Tetragonal Cu2CoCl4 from first principles

This crystal was derived from Cu2ZnCl4 (I-42m; itself a constructed crystal) by replacing Zn by Co.

Method
HSE06: hybrid DFT (VASP), gave the structure
r2SCAN: meta-GGA DFT (VASP), relaxed for itself
PBEsol+SOC: plane-wave DFT (VASP), at the HSE06 geometry
MACE-MPA-0: machine-learned potential, relaxed for itself

Computing times, on virtual CPUs of a shared Intel Xeon server
Method | k-points | One run
HSE06 (VASP) | 3×3×3 | 14 min on 8 CPUs
r2SCAN (VASP) | 7×7×7 | 7 min on 8 CPUs
PBEsol+SOC (VASP) | 7×7×7 | 6.1 min on 8 CPUs
r2SCAN+rVV10 (VASP) | 7×7×7 | 16 min on 4 CPUs
mTASK (VASP) | 7×7×7 | 59 min on 4 CPUs
HSE03 (VASP) | 4×4×4 | 23 min on 16 CPUs
MACE-MPA-0 | n/a | under 1 s on 1 CPU
One run is the wall time to compute the 7-atom cell from scratch, at fixed geometry with those k-points, plus any analysis of its bands, orbitals and charges, which differs between methods. Semilocal runs correct the energies, forces and stresses of HSE06 (VASP) for a coarse k-mesh, and a single run's time leaves them out.

The HSE06 k-mesh is coarse, which can put its gap about 0.05 eV off. The spins were started parallel, and another order may lie lower.

Structure
The crystal is tetragonal, I-42m (No. 121), with a = 5.498 Å, c = 10.532 Å. Its sites are Cl 8i (0.260, 0.260, 0.3754); Cu 4d (0, 1/2, 1/4); Co 2a (0, 0, 0). Co has 4 Cl at 2.28 Å; Cu has 4 Cl at 2.35 Å.

Properties
Band gap (eV): HSE06 gives 2.99, r2SCAN gives 1.10, PBEsol+SOC gives 0.50
Formation energy (eV/atom): HSE06 gives −0.926, r2SCAN gives −0.767, MACE-MPA-0 gives −0.594
Spin moment per atom (μB): HSE06 gives 0.43, r2SCAN gives 0.43, PBEsol+SOC gives 0.43
Volume per atom (Å³): HSE06 gives 22.74, r2SCAN gives 21.23, MACE-MPA-0 gives 22.32
Bulk modulus (GPa): MACE-MPA-0 gives 18

In VASP, PBEsol gives a band gap of 0.44 eV (while in Quantum ESPRESSO it gives 0.36 eV).

Stability
At 0 K, MACE-MPA-0 finds no imaginary vibration in a supercell of 56 atoms.